Relaxed crystal structures

ZnCrTiSe3S (P4/nmm), relaxed in r2SCAN+rVV10:
{"group": "P4/nmm", "origin": 2, "cell": {"a": 5.236, "c": 10.11}, "sites": [["Zn", "2a", 0.75, 0.25, 0], ["Cr", "2c", 0.25, 0.25, 0.2634], ["Ti", "2c", 0.25, 0.25, 0.7043], ["Se", "2c", 0.25, 0.25, 0.0041], ["Se", "4f", 0.75, 0.25, 0.2521], ["S", "2c", 0.25, 0.25, 0.4957]]}

ZnCrTiSe3S (Imm2), relaxed in r2SCAN+rVV10:
{"group": "Imm2", "cell": {"a": 7.259, "b": 7.476, "c": 10.432}, "sites": [["Zn", "2a", 0, 0, 0.875], ["Zn", "2b", 0, 0.5, 0.1569], ["Cr", "4d", 0, 0.2518, 0.5172], ["Ti", "4c", 0.2153, 0, 0.2711], ["S", "4d", 0, 0.247, 0.2839], ["Se", "4d", 0, 0.2761, 0.7583], ["Se", "4c", 0.2325, 0, 0.5172], ["Se", "4c", 0.2393, 0.5, 0.5236]]}

ZnCrTiSe3S (Cm), relaxed in r2SCAN+rVV10:
{"group": "Cm", "cell": {"a": 12.786, "b": 7.372, "c": 12.737, "beta": 109.47}, "sites": [["Zn", "2a", 0, 0, 0], ["Zn", "2a", 0.1198, 0, 0.3691], ["Zn", "2a", 0.4966, 0, 0.4989], ["Zn", "2a", 0.619, 0, 0.8757], ["Cr", "2a", 0.3108, 0, 0.933], ["Cr", "2a", 0.5632, 0, 0.189], ["Cr", "4b", 0.3113, 0.2513, 0.1883], ["Ti", "2a", 0.0547, 0, 0.6827], ["Ti", "2a", 0.8169, 0, 0.4622], ["Ti", "4b", 0.3166, 0.282, 0.6774], ["Se", "2a", 0.1933, 0, 0.5707], ["Se", "2a", 0.2007, 0, 0.0657], ["Se", "2a", 0.4201, 0, 0.801], ["Se", "2a", 0.4317, 0, 0.2992], ["Se", "2a", 0.691, 0, 0.077], ["Se", "2a", 0.9211, 0, 0.3117], ["Se", "4b", 0.191, 0.2392, 0.8054], ["Se", "4b", 0.1932, 0.2693, 0.3118], ["Se", "4b", 0.4317, 0.231, 0.0658], ["S", "2a", 0.6895, 0, 0.5636], ["S", "2a", 0.9385, 0, 0.8041], ["S", "4b", 0.4377, 0.2604, 0.5659]]}

ZnCrTiSe3S (P3m1), relaxed in r2SCAN+rVV10:
{"group": "P3m1", "cell": {"a": 7.338, "c": 18.228}, "sites": [["Cr", "1a", 0, 0, 0.123], ["Ti", "3d", 0.851, 0.149, 0.9599], ["Se", "1a", 0, 0, 0.8699], ["S", "3d", 0.1559, 0.8441, 0.0404], ["Se", "1c", "2/3", "1/3", 0.0282], ["Se", "3d", 0.8443, 0.1557, 0.2096], ["Zn", "1a", 0, 0, 0.4919], ["Zn", "1a", 0, 0, 0.7366], ["Cr", "1b", "1/3", "2/3", 0.4496], ["Ti", "3d", 0.1841, 0.8159, 0.2933], ["Se", "1b", "1/3", "2/3", 0.204], ["S", "3d", 0.4922, 0.5078, 0.372], ["Se", "1a", 0, 0, 0.3619], ["Se", "3d", 0.18, 0.82, 0.538], ["Zn", "1b", "1/3", "2/3", 0.8266], ["Zn", "1b", "1/3", "2/3", 0.0712], ["Cr", "1c", "2/3", "1/3", 0.7924], ["Cr", "3d", 0.4997, 0.5003, 0.6195], ["Se", "1c", "2/3", "1/3", 0.546], ["Se", "3d", 0.8189, 0.1811, 0.7009], ["Se", "1b", "1/3", "2/3", 0.6936], ["Se", "3d", 0.5091, 0.4909, 0.8776], ["Zn", "1c", "2/3", "1/3", 0.1587], ["Zn", "1c", "2/3", "1/3", 0.4139]]}

ZnCrTiSe3S (Pmm2), relaxed in r2SCAN+rVV10:
{"group": "Pmm2", "cell": {"a": 7.364, "b": 7.364, "c": 10.423}, "sites": [["Zn", "1a", 0, 0, 0], ["Zn", "1b", 0, 0.5, 0.2573], ["Zn", "1c", 0.5, 0, 0.7511], ["Zn", "1d", 0.5, 0.5, 0.5043], ["Cr", "2e", 0.2516, 0, 0.3774], ["Cr", "2g", 0, 0.2543, 0.6346], ["Ti", "2f", 0.283, 0.5, 0.896], ["Ti", "2h", 0.5, 0.2717, 0.1152], ["Se", "2e", 0.2301, 0, 0.6206], ["Se", "2e", 0.2677, 0, 0.1344], ["Se", "2f", 0.2384, 0.5, 0.6443], ["Se", "2g", 0, 0.2321, 0.3907], ["Se", "2g", 0, 0.2742, 0.8766], ["Se", "2h", 0.5, 0.2352, 0.3666], ["S", "2f", 0.2593, 0.5, 0.1274], ["S", "2h", 0.5, 0.2549, 0.8837]]}

ZnCrTiSe3S (P41), relaxed in r2SCAN+rVV10:
{"group": "P4_1", "cell": {"a": 7.397, "c": 10.461}, "sites": [["Ti", "4a", 0.0055, 0.2411, 0.002], ["Cr", "4a", 0.4958, 0.2442, -0.0051], ["Zn", "4a", 0.241, 0.2605, 0.3661], ["S", "4a", 0.9844, 0.2545, 0.2392], ["Se", "4a", 0.2532, 0.9926, 0.5011], ["Se", "4a", 0.5139, 0.2529, 0.2363], ["Se", "4a", 0.2536, 0.5231, 0.5046]]}

ZnCrTiSe3S (P41), relaxed in HSE06+D3:
{"group": "P4_1", "cell": {"a": 7.338, "c": 10.334}, "sites": [["Ti", "4a", 0.0032, 0.2434, 0.002], ["Cr", "4a", 0.4956, 0.2453, -0.0055], ["Zn", "4a", 0.2401, 0.2588, 0.3653], ["S", "4a", 0.9808, 0.2539, 0.2402], ["Se", "4a", 0.2554, 0.9915, 0.5011], ["Se", "4a", 0.5135, 0.2535, 0.236], ["Se", "4a", 0.2554, 0.5218, 0.5038]]}

ZnCrTiSe3S (Cmcm), relaxed in r2SCAN+rVV10:
{"group": "Cmcm", "cell": {"a": 14.715, "b": 20.833, "c": 7.38}, "sites": [["Zn", "4c", 0, 0.062, 0.25], ["Zn", "4c", 0, 0.5616, 0.25], ["Zn", "8g", 0.252, 0.1852, 0.25], ["Cr", "8e", 0.248, 0, 0], ["Cr", "8g", 0.1256, 0.3734, 0.25], ["Ti", "8f", 0, 0.2432, 0.5216], ["Ti", "8g", 0.1072, 0.8666, 0.25], ["Se", "8f", 0, 0.369, 0.0149], ["Se", "8g", 0.1172, 0.2517, 0.25], ["Se", "8g", 0.131, 0.9935, 0.25], ["Se", "8g", 0.1353, 0.4945, 0.25], ["Se", "16h", 0.247, 0.1215, 0.5214], ["S", "8f", 0, 0.1274, 0.5046], ["S", "8g", 0.1194, 0.751, 0.25]]}
